Trigonal Ti4C3Pb from first principles

Ti4C3Pb was modelled from Ti4C3Bi (R-3m; itself a constructed crystal) by replacing Bi by Pb.

Method
VASP relaxed the cell in r2SCAN, with PBE PAW potentials (C, Ti_sv, Pb_d), a 520 eV cutoff, Gaussian smearing of 0.1 eV. That geometry also served for RPA@r2SCAN (VASP). A copy was also relaxed with PBEsol (VASP).

Computing times, on virtual CPUs of a shared Intel Xeon server
Method | k-points | One run
r2SCAN (VASP) | 13×13×13 | 3.8 min on 6 CPUs
PBEsol (VASP) | 13×13×13 | 3.1 min on 4 CPUs
RPA@r2SCAN (VASP) | n/a | 3.4 h on 16 CPUs
One run is the wall time to compute the 8-atom cell from scratch, at fixed geometry with those k-points, plus any analysis of its bands, orbitals and charges, which differs between methods. The RPA's time for a cell covers about twenty starts of its program, on the primitive cell and several k-meshes, which count as one run.

The formation energy's elemental references include diamond-cubic C. The RPA's numerical error is about 5 meV per atom in a crystal with a clear gap and 15 in one without, or at times three times that, so it doesn't resolve smaller differences. The density of states is a broadened average over interpolated bands, and can be 20% or more from the value at the Fermi level itself.

Structure
The crystal is trigonal (R-3m). Its primitive cell in JSON:
{"lattice_angstrom": [[-3.1544, 0.0, 0.0], [1.5772, -2.7318, 0.0], [1.5772, 0.9106, 11.9405]], "species": ["C", "C", "C", "Ti", "Ti", "Ti", "Ti", "Pb"], "fractional": [[0.0, 0.0, 0.0], [0.5253, 0.2627, 0.788], [0.4747, 0.7373, 0.212], [0.1973, 0.0986, 0.2959], [0.8027, 0.9014, 0.7041], [0.7324, 0.3662, 0.0986], [0.2676, 0.6338, 0.9014], [0.0, 0.5, 0.5]]}

Properties
Property | r2SCAN | PBEsol | RPA@r2SCAN
Formation energy (eV/atom) | −0.876 | −0.788 | −0.770
Volume per atom (Å³) | 12.86 | 12.53 | n/a
Density of states at E_F (states/eV per atom) | 0.45 | 0.45 | n/a

It has no band gap in r2SCAN, and the states at the Fermi level are mainly Ti d.

Stability
At 0 K, the machine-learned potential PET-OMAD-S finds no imaginary vibration in a supercell of 32 atoms.